Relaxed structures: Zn0.0625Cd0.9375Te/Hg0.6875Mg0.3125Te on CdTe(001)

Each layer is strained to the substrate's lattice, and an alloy is one quasirandom cell.

A superlattice of the two layers (Cd22Hg18Mg6Te48Zn2), relaxed in r2SCAN:
96
Lattice="9.232 0 0 0 9.232 0 0 0 38.8275" pbc="T T T"
Zn 0.002 0.009 0.797
Cd 4.615 0.005 0.793
Cd 0 4.62 0.758
Cd 4.614 4.619 0.78
Te 2.202 0.004 2.307
Te 7.03 0.003 2.304
Te 2.303 4.617 2.394
Te 6.927 4.617 2.392
Cd 2.29 2.285 3.987
Cd 6.94 2.285 3.985
Cd 2.29 6.951 3.985
Cd 6.941 6.951 3.983
Te 4.616 2.302 5.604
Te 9.231 2.31 5.636
Te 4.616 6.932 5.603
Te 9.231 6.924 5.635
Cd 4.616 0 7.244
Cd 9.231 0 7.255
Cd 4.615 4.617 7.254
Cd 9.231 4.617 7.264
Te 2.308 -0.001 8.874
Te 6.922 -0.001 8.874
Te 2.3 4.616 8.903
Te 6.93 4.616 8.903
Cd 2.278 2.291 10.523
Cd 6.952 2.291 10.524
Cd 2.278 6.94 10.524
Cd 6.952 6.94 10.524
Te 4.615 2.309 12.109
Te 4.615 6.921 12.109
Te 9.231 2.203 12.206
Te 9.231 7.025 12.206
Cd 4.615 4.615 13.73
Cd 9.231 4.614 13.723
Cd 4.615 9.231 13.729
Zn 9.231 9.23 13.718
Te 2.199 9.23 15.233
Te 7.031 9.23 15.234
Te 2.307 4.614 15.35
Te 6.922 4.614 15.351
Cd 2.298 2.27 16.925
Cd 6.932 2.27 16.927
Cd 2.297 6.957 16.924
Cd 6.932 6.957 16.925
Te 4.614 6.985 18.55
Te 4.614 2.247 18.55
Te 0 2.296 18.565
Te 0 6.928 18.566
Hg 4.616 4.617 20.139
Mg 4.613 0 20.195
Hg 0.002 4.612 20.191
Hg 9.231 9.228 20.215
Te 6.888 0 21.805
Te 2.321 4.609 21.807
Te 6.912 4.608 21.802
Te 2.34 9.228 21.81
Hg 2.316 6.919 23.448
Hg 6.908 6.921 23.439
Hg 2.318 2.3 23.456
Hg 6.911 2.303 23.453
Te 4.617 2.321 25.114
Te 9.229 2.305 25.079
Te 4.617 6.89 25.103
Te 9.225 6.923 25.065
Mg 4.626 4.607 26.702
Hg 9.229 4.617 26.715
Hg 4.626 9.218 26.717
Hg 9.225 9.225 26.714
Te 2.351 4.65 28.308
Te 6.881 4.622 28.335
Te 2.31 9.193 28.348
Te 6.926 9.23 28.383
Hg 2.338 2.316 29.927
Mg 6.916 2.33 29.905
Mg 2.324 6.902 29.947
Mg 6.907 6.907 29.927
Te 9.208 2.323 31.489
Te 9.227 6.915 31.461
Te 4.619 6.951 31.524
Te 4.666 2.29 31.557
Hg 9.231 4.625 33.137
Mg 4.611 9.224 33.135
Hg 9.223 9.229 33.108
Hg 4.622 4.627 33.184
Te 2.319 0.001 34.716
Te 6.901 0.002 34.725
Te 2.286 4.62 34.797
Te 6.952 4.627 34.811
Hg 2.271 2.279 36.397
Hg 6.956 2.282 36.403
Hg 2.269 6.957 36.401
Hg 6.958 6.962 36.413
Te 4.612 2.308 37.995
Te 4.611 6.933 38
Te 0 2.196 38.095
Te 0.002 7.049 38.102
